Relaxed structures: Pnma Ca2Sn(001) on F-43m BN(100)

2 cells of Ca2Sn(001) on 12 of BN(100), with [010] along [01-1]; the film is strained by +1.3% and −3.1% in the plane and +0.5% along its normal. The learned potential PET-MAD placed the film on the substrate, for up to three pairs of terminations. DFT then relaxed up to 6 Å on each side of the interface, with the rest of the substrate held and the rest of the film rigid, and the same atoms of each slab alone.

The interface (96 B, 40 Ca, 96 N and 20 Sn atoms), relaxed in r2SCAN+rVV10:
252
Lattice="0 5.1061 0 -15.3184 0 0 0 0 51.84" pbc="T T F"
N -12.768 1.281 6.682
N -7.662 1.281 6.682
N -2.555 1.281 6.682
N -10.215 3.834 6.682
N -5.109 3.834 6.682
N -0.002 3.834 6.682
B -13.761 1.277 7.636
B -11.775 1.278 7.636
B -8.655 1.277 7.636
B -6.669 1.278 7.636
B -3.549 1.277 7.636
B -1.563 1.278 7.636
B -14.328 3.831 7.636
B -11.208 3.83 7.636
B -9.222 3.831 7.636
B -6.102 3.83 7.636
B -4.116 3.831 7.636
B -0.996 3.83 7.636
N -14.043 0 8.461
N -11.49 0 8.461
N -8.936 0 8.461
N -6.384 0 8.461
N -3.83 0 8.461
N -1.278 0 8.461
N -14.043 2.553 8.461
N -11.489 2.553 8.461
N -8.937 2.553 8.461
N -6.383 2.553 8.461
N -3.831 2.553 8.461
N -1.277 2.553 8.461
B -10.212 0.021 9.385
B -5.106 0.021 9.385
B 0 0.021 9.385
B -10.212 2.533 9.385
B -5.106 2.533 9.385
B 0 2.533 9.385
B -12.765 2.574 9.385
B -7.659 2.574 9.385
B -2.553 2.574 9.385
B -12.765 5.086 9.385
B -7.659 5.086 9.385
B -2.553 5.086 9.385
N -12.766 1.277 10.266
N -10.213 1.276 10.275
N -7.66 1.277 10.266
N -5.107 1.276 10.275
N -2.554 1.277 10.266
N -0.001 1.276 10.275
N -12.766 3.829 10.275
N -10.213 3.83 10.266
N -7.66 3.829 10.275
N -5.107 3.83 10.266
N -2.554 3.829 10.275
N -0.001 3.83 10.266
B -14.042 1.276 11.175
B -11.489 1.276 11.175
B -8.936 1.276 11.175
B -6.383 1.276 11.175
B -3.83 1.276 11.175
B -1.276 1.276 11.175
B -14.042 3.83 11.175
B -11.489 3.83 11.175
B -8.936 3.83 11.175
B -6.383 3.83 11.175
B -3.83 3.83 11.175
B -1.276 3.83 11.175
N -14.042 0 12.078
N -11.489 0 12.078
N -8.936 0 12.078
N -6.383 0 12.078
N -3.83 0 12.078
N -1.276 0 12.078
N -14.042 2.553 12.078
N -11.489 2.553 12.078
N -8.936 2.553 12.078
N -6.383 2.553 12.078
N -3.83 2.553 12.078
N -1.276 2.553 12.078
B -12.765 0 12.98
B -10.212 0 12.98
B -7.659 0 12.98
B -5.106 0 12.98
B -2.553 0 12.98
B 0 0 12.98
B -12.765 2.553 12.98
B -10.212 2.553 12.98
B -7.659 2.553 12.98
B -5.106 2.553 12.98
B -2.553 2.553 12.98
B 0 2.553 12.98
N -12.765 1.276 13.883
N -10.212 1.276 13.883
N -7.659 1.276 13.883
N -5.106 1.276 13.883
N -2.553 1.276 13.883
N 0 1.276 13.883
N -12.765 3.83 13.883
N -10.212 3.83 13.883
N -7.659 3.83 13.883
N -5.106 3.83 13.883
N -2.553 3.83 13.883
N 0 3.83 13.883
B -14.042 1.276 14.786
B -11.489 1.276 14.786
B -8.936 1.276 14.786
B -6.383 1.276 14.786
B -3.83 1.276 14.786
B -1.276 1.276 14.786
B -14.042 3.83 14.786
B -11.489 3.83 14.786
B -8.936 3.83 14.786
B -6.383 3.83 14.786
B -3.83 3.83 14.786
B -1.276 3.83 14.786
N -14.042 0 15.688
N -11.489 0 15.688
N -8.936 0 15.688
N -6.383 0 15.688
N -3.83 0 15.688
N -1.276 0 15.688
N -14.042 2.553 15.688
N -11.489 2.553 15.688
N -8.936 2.553 15.688
N -6.383 2.553 15.688
N -3.83 2.553 15.688
N -1.276 2.553 15.688
B -12.765 0 16.591
B -10.212 0 16.591
B -7.659 0 16.591
B -5.106 0 16.591
B -2.553 0 16.591
B 0 0 16.591
B -12.765 2.553 16.591
B -10.212 2.553 16.591
B -7.659 2.553 16.591
B -5.106 2.553 16.591
B -2.553 2.553 16.591
B 0 2.553 16.591
N -12.762 1.278 17.491
N -10.207 1.278 17.505
N -7.661 1.278 17.486
N -5.105 1.281 17.498
N -2.555 1.28 17.488
N -0.006 1.28 17.494
N -12.766 3.825 17.502
N -10.213 3.828 17.49
N -7.661 3.826 17.495
N -5.105 3.828 17.489
N -2.551 3.827 17.505
N -0.001 3.828 17.485
B -14.029 1.279 18.387
B -11.501 1.278 18.405
B -8.915 1.277 18.4
B -6.401 1.28 18.388
B -3.814 1.28 18.399
B -1.296 1.278 18.39
B -14.058 3.826 18.399
B -11.477 3.826 18.411
B -8.955 3.829 18.391
B -6.368 3.827 18.387
B -3.845 3.828 18.402
B -1.254 3.828 18.396
N -6.383 0.004 19.282
N -3.834 0.006 19.309
N -1.283 0 19.3
N -6.388 2.549 19.307
N -14.049 2.556 19.309
N -11.485 2.552 19.327
N -8.925 2.559 19.324
N -3.828 2.554 19.327
N -1.268 2.553 19.322
N -14.043 5.104 19.282
N -11.492 5.102 19.315
N -8.938 5.101 19.305
B -10.218 0.222 20.14
B -15.314 0.273 20.096
B -15.309 2.251 20.148
B -7.653 4.842 20.113
B -2.558 4.899 20.145
B -5.117 0.199 20.156
B -10.184 2.301 20.155
B -5.133 2.331 20.169
B -12.798 2.697 20.209
B -7.649 2.845 20.163
B -2.522 2.784 20.17
B -12.776 4.98 20.199
N -15.289 1.233 21.142
N -12.829 3.861 21.147
N -10.191 1.246 21.165
N -5.166 1.243 21.166
N -7.593 3.869 21.155
N -2.56 3.869 21.16
Ca -3.887 2.469 22.589
Ca -11.587 2.614 22.564
Ca -14.002 0.037 22.753
Ca -6.386 5.094 22.791
Sn -9.738 0.116 23.061
Sn -2.04 4.969 23.087
Ca -0.981 2.431 24.599
Ca -8.681 2.666 24.595
Sn -13.313 2.531 25.129
Sn -5.68 2.585 25.117
Ca -11.34 0.063 25.814
Ca -3.677 5.04 25.811
Ca -7.304 0.03 26.905
Ca -14.957 5.072 26.906
Sn -9.351 2.55 27.739
Sn -1.692 2.55 27.739
Ca -12.553 2.552 28.076
Ca -4.894 2.552 28.076
Ca -10.042 5.102 29.448
Ca -2.383 5.102 29.448
Sn -13.247 5.105 29.784
Sn -5.588 5.105 29.784
Ca -15.293 2.55 30.565
Ca -7.634 2.55 30.565
Ca -11.46 2.544 31.75
Ca -3.801 2.544 31.75
Sn -9.413 5.102 32.528
Sn -1.754 5.102 32.528
Ca -13.87 5.102 32.866
Ca -6.211 5.102 32.866
Ca -8.724 2.552 34.241
Ca -1.065 2.552 34.241
Sn -13.179 2.547 34.575
Sn -5.52 2.547 34.575
Ca -11.133 5.104 35.357
Ca -3.474 5.104 35.357
Ca -14.963 0.002 36.536
Ca -7.304 0.002 36.536
Sn -9.351 2.55 37.319
Sn -1.692 2.55 37.319
Ca -12.553 2.552 37.656
Ca -4.894 2.552 37.656
Ca -10.042 5.102 39.028
Ca -2.383 5.102 39.028
Sn -13.247 5.105 39.364
Sn -5.588 5.105 39.364
Ca -15.266 2.551 40.181
Ca -7.607 2.551 40.181
Ca -11.434 2.546 41.31
Ca -3.775 2.546 41.31
Sn -9.423 5.098 42.148
Sn -1.764 5.098 42.148
Ca -13.949 5.101 42.44
Ca -6.29 5.101 42.44
Ca -8.565 2.542 43.902
Ca -0.905 2.542 43.902
Sn -13.078 2.551 44.048
Sn -5.419 2.551 44.048
Ca -11.45 5.105 44.708
Ca -3.791 5.105 44.708

The strained slab of Pnma Ca2Sn(001) alone (40 Ca and 20 Sn atoms), relaxed in r2SCAN+rVV10:
60
Lattice="0 5.1061 0 -15.3184 0 0 0 0 35.84" pbc="T T F"
Ca -11.372 2.601 6.783
Ca -3.715 2.601 6.771
Sn -9.746 0.048 7.409
Sn -2.096 0.048 7.403
Ca -14.261 0.048 7.597
Ca -6.59 0.048 7.598
Ca -8.889 2.6 9.053
Ca -1.244 2.6 9.052
Sn -13.412 2.601 9.319
Sn -5.743 2.601 9.319
Ca -11.401 0.047 10.162
Ca -3.741 0.047 10.166
Ca -15.241 0.045 11.328
Ca -7.582 0.046 11.33
Sn -9.607 2.598 12.11
Sn -1.948 2.598 12.11
Ca -12.809 2.599 12.447
Ca -5.15 2.599 12.447
Ca -10.298 0.043 13.818
Ca -2.639 0.043 13.818
Sn -13.503 0.046 14.155
Sn -5.844 0.046 14.155
Ca -7.89 2.598 14.936
Ca -0.231 2.598 14.936
Ca -11.716 2.591 16.12
Ca -4.057 2.591 16.12
Sn -9.669 0.043 16.899
Sn -2.01 0.043 16.899
Ca -14.127 0.043 17.237
Ca -6.467 0.043 17.237
Ca -8.98 2.6 18.611
Ca -1.321 2.6 18.611
Sn -13.436 2.595 18.945
Sn -5.777 2.595 18.945
Ca -11.389 0.045 19.728
Ca -3.73 0.045 19.728
Ca -15.219 0.049 20.907
Ca -7.56 0.049 20.907
Sn -9.607 2.598 21.69
Sn -1.948 2.598 21.69
Ca -12.809 2.599 22.027
Ca -5.15 2.599 22.027
Ca -10.298 0.043 23.398
Ca -2.639 0.043 23.398
Sn -13.503 0.046 23.735
Sn -5.844 0.046 23.735
Ca -7.863 2.598 24.552
Ca -0.204 2.598 24.552
Ca -11.691 2.594 25.681
Ca -4.031 2.594 25.681
Sn -9.679 0.04 26.519
Sn -2.02 0.04 26.519
Ca -14.205 0.042 26.811
Ca -6.546 0.042 26.811
Ca -8.821 2.59 28.272
Ca -1.161 2.59 28.272
Sn -13.334 2.598 28.418
Sn -5.675 2.598 28.418
Ca -11.706 0.046 29.079
Ca -4.047 0.046 29.079

The interface (96 B, 40 Ca, 96 N and 20 Sn atoms), relaxed in r2SCAN+rVV10:
252
Lattice="0 5.1061 0 -15.3184 0 0 0 0 50.4" pbc="T T F"
B -10.215 0.002 6.652
B -5.109 0.002 6.652
B -0.003 0.002 6.652
B -12.768 2.555 6.652
B -7.662 2.555 6.652
B -2.556 2.555 6.652
N -12.766 1.286 7.033
N -10.214 1.27 7.036
N -7.66 1.286 7.033
N -5.107 1.27 7.036
N -2.554 1.286 7.033
N -0.001 1.27 7.036
N -12.767 3.823 7.036
N -10.213 3.839 7.033
N -7.661 3.823 7.036
N -5.107 3.839 7.033
N -2.554 3.823 7.036
N -0.001 3.839 7.033
B -14.042 1.277 7.941
B -11.488 1.277 7.941
B -8.936 1.277 7.941
B -6.382 1.277 7.941
B -3.83 1.277 7.941
B -1.276 1.277 7.941
B -14.041 3.831 7.941
B -11.489 3.83 7.941
B -8.935 3.831 7.941
B -6.383 3.83 7.941
B -3.828 3.831 7.941
B -1.277 3.83 7.941
N -14.029 0 8.848
N -11.502 0 8.848
N -8.923 0 8.848
N -6.395 0 8.848
N -3.817 0 8.848
N -1.289 0 8.848
N -14.055 2.553 8.848
N -11.476 2.553 8.848
N -8.948 2.553 8.848
N -6.37 2.553 8.848
N -3.842 2.553 8.848
N -1.264 2.553 8.848
B -12.764 0.001 9.755
B -10.212 0 9.755
B -7.658 0.001 9.755
B -5.106 0 9.755
B -2.552 0.001 9.755
B 0 0 9.755
B -12.765 2.553 9.755
B -10.211 2.554 9.755
B -7.659 2.553 9.755
B -5.105 2.554 9.755
B -2.553 2.553 9.755
B 0.001 2.554 9.755
N -12.765 1.276 10.645
N -10.212 1.276 10.645
N -7.659 1.276 10.645
N -5.106 1.276 10.645
N -2.553 1.276 10.645
N 0 1.276 10.645
N -12.765 3.83 10.645
N -10.212 3.83 10.645
N -7.659 3.83 10.645
N -5.106 3.83 10.645
N -2.553 3.83 10.645
N 0 3.83 10.645
B -14.042 1.276 11.547
B -11.489 1.276 11.547
B -8.936 1.276 11.547
B -6.383 1.276 11.547
B -3.83 1.276 11.547
B -1.276 1.276 11.547
B -14.042 3.83 11.547
B -11.489 3.83 11.547
B -8.936 3.83 11.547
B -6.383 3.83 11.547
B -3.83 3.83 11.547
B -1.276 3.83 11.547
N -14.042 0 12.45
N -11.489 0 12.45
N -8.936 0 12.45
N -6.383 0 12.45
N -3.83 0 12.45
N -1.276 0 12.45
N -14.042 2.553 12.45
N -11.489 2.553 12.45
N -8.936 2.553 12.45
N -6.383 2.553 12.45
N -3.83 2.553 12.45
N -1.276 2.553 12.45
B -12.765 0 13.353
B -10.212 0 13.353
B -7.659 0 13.353
B -5.106 0 13.353
B -2.553 0 13.353
B 0 0 13.353
B -12.765 2.553 13.353
B -10.212 2.553 13.353
B -7.659 2.553 13.353
B -5.106 2.553 13.353
B -2.553 2.553 13.353
B 0 2.553 13.353
N -12.765 1.276 14.255
N -10.212 1.276 14.255
N -7.659 1.276 14.255
N -5.106 1.276 14.255
N -2.553 1.276 14.255
N 0 1.276 14.255
N -12.765 3.83 14.255
N -10.212 3.83 14.255
N -7.659 3.83 14.255
N -5.106 3.83 14.255
N -2.553 3.83 14.255
N 0 3.83 14.255
B -14.042 1.276 15.158
B -11.489 1.276 15.158
B -8.936 1.276 15.158
B -6.383 1.276 15.158
B -3.83 1.276 15.158
B -1.276 1.276 15.158
B -14.042 3.83 15.158
B -11.489 3.83 15.158
B -8.936 3.83 15.158
B -6.383 3.83 15.158
B -3.83 3.83 15.158
B -1.276 3.83 15.158
N -14.042 0 16.061
N -11.489 0 16.061
N -8.936 0 16.061
N -6.383 0 16.061
N -3.83 0 16.061
N -1.276 0 16.061
N -14.042 2.553 16.061
N -11.489 2.553 16.061
N -8.936 2.553 16.061
N -6.383 2.553 16.061
N -3.83 2.553 16.061
N -1.276 2.553 16.061
B -15.314 0.002 16.958
B -12.763 0.022 16.98
B -10.221 0.014 16.957
B -5.105 2.53 16.978
B -2.561 2.54 16.957
B -15.316 2.557 16.958
B -12.764 2.57 16.967
B -10.215 2.565 16.96
B -7.654 2.553 16.959
B -7.657 5.104 16.956
B -5.105 5.089 16.966
B -2.555 5.092 16.96
N -15.317 1.275 17.846
N -7.656 1.278 17.845
N -5.098 1.214 17.892
N -12.761 1.338 17.893
N -10.216 1.287 17.857
N -2.562 1.265 17.856
N -15.304 3.84 17.853
N -12.767 3.839 17.892
N -7.647 3.823 17.851
N -5.104 3.819 17.891
N -2.564 3.792 17.857
N -10.226 3.867 17.857
B -8.921 3.845 18.741
B -1.262 3.817 18.743
B -6.427 1.21 18.786
B -3.792 1.189 18.791
B -14.089 1.348 18.787
B -8.924 1.292 18.759
B -1.268 1.265 18.758
B -11.451 1.369 18.785
B -14.056 3.84 18.793
B -6.396 3.821 18.79
B -3.824 3.8 18.784
B -11.486 3.864 18.783
N -8.907 0.025 19.642
N -1.257 2.53 19.644
N -8.945 2.559 19.583
N -1.29 5.105 19.584
N -14.033 0.035 19.663
N -11.527 0.069 19.693
N -6.37 2.522 19.664
N -3.862 2.491 19.696
N -14.127 2.584 19.726
N -6.459 5.078 19.724
N -11.387 2.631 19.771
N -3.731 5.031 19.775
B -12.805 0.207 20.119
B -5.142 2.35 20.12
B -10.068 2.912 20.297
B -2.412 4.748 20.3
B -0.069 2.765 20.391
B -7.72 4.897 20.391
Ca -10.199 0.714 21.498
Ca -2.541 1.838 21.501
Ca -12.918 3.175 21.693
Ca -5.258 4.485 21.695
Sn -8.486 3.525 22.309
Sn -0.827 4.132 22.311
Ca -7.697 1.098 23.893
Ca -0.037 1.452 23.894
Sn -12.272 0.989 23.966
Sn -4.614 1.563 23.968
Ca -10.331 3.691 24.877
Ca -2.672 3.967 24.877
Ca -6.464 3.744 26.025
Ca -14.122 3.911 26.025
Sn -8.515 1.273 26.829
Sn -0.856 1.273 26.829
Ca -11.717 1.275 27.165
Ca -4.057 1.275 27.165
Ca -9.205 3.825 28.537
Ca -1.546 3.825 28.537
Sn -12.41 3.828 28.874
Sn -4.751 3.828 28.874
Ca -14.457 1.273 29.655
Ca -6.798 1.273 29.655
Ca -10.623 1.267 30.839
Ca -2.964 1.267 30.839
Sn -8.576 3.825 31.618
Sn -0.917 3.825 31.618
Ca -13.034 3.825 31.956
Ca -5.375 3.825 31.956
Ca -7.887 1.275 33.331
Ca -0.228 1.275 33.331
Sn -12.343 1.27 33.664
Sn -4.684 1.27 33.664
Ca -10.297 3.827 34.447
Ca -2.637 3.827 34.447
Ca -14.127 3.831 35.626
Ca -6.467 3.831 35.626
Sn -8.515 1.273 36.409
Sn -0.856 1.273 36.409
Ca -11.717 1.275 36.745
Ca -4.057 1.275 36.745
Ca -9.205 3.825 38.117
Ca -1.546 3.825 38.117
Sn -12.41 3.828 38.454
Sn -4.751 3.828 38.454
Ca -14.43 1.274 39.27
Ca -6.771 1.274 39.27
Ca -10.598 1.27 40.4
Ca -2.939 1.27 40.4
Sn -8.587 3.821 41.238
Sn -0.927 3.821 41.238
Ca -13.113 3.824 41.53
Ca -5.454 3.824 41.53
Ca -7.728 1.265 42.991
Ca -0.069 1.265 42.991
Sn -12.242 1.274 43.137
Sn -4.582 1.274 43.137
Ca -10.614 3.828 43.798
Ca -2.955 3.828 43.798
